Relaxed point defects in YTaC2 (R-3m)

Each is one defect in a periodic cell, named by the atoms that it adds and removes. Nearby atoms may have rearranged, and its site needn't be the most stable one. Unless it was free, the lattice is the bulk crystal's, which may come from another functional.

One interstitial He atom (C6HeTa3Y3), relaxed in r2SCAN with the lattice free:
13
Lattice="-9.9782 0 0 0 -3.8418 -5.6532 -4.9891 0.9596 5.6538" pbc="T T T"
C -8.295 -2.842 -4.072
C -4.998 -2.842 -4.072
C -1.657 -2.858 -3.94
He -6.646 -1.885 -0.435
Y -14.905 -2.88 -0.047
Y -8.366 -2.88 -0.047
Y -11.635 -2.794 -0.028
Ta -11.635 -0.908 2.7
Ta -8.294 -0.936 2.81
Ta -4.998 -0.936 2.81
C -13.325 0.042 4.023
C -9.946 0.042 4.023
C -6.646 0.007 4.026
